Relaxed surfaces of ScBi (Fm-3m)

Miller indices refer to the conventional cell with roughly a = 5.9 Å. A slab's termination, or an adsorbate's site, needn't be the most stable one. Unless it was free, the lattice is the bulk crystal's, which may come from another functional.

A (100) slab (5 Bi and 5 Sc atoms), relaxed in PBEsol:
10
Lattice="4.1999 0 0 0 4.1999 0 0 0 26.779" pbc="T T F"
Bi 2.1 2.1 7.296
Sc 0 0 7.59
Sc 2.1 2.1 10.378
Bi 0 0 10.457
Sc 0 0 13.389
Bi 2.1 2.1 13.389
Bi 0 0 16.322
Sc 2.1 2.1 16.401
Sc 0 0 19.189
Bi 2.1 2.1 19.483
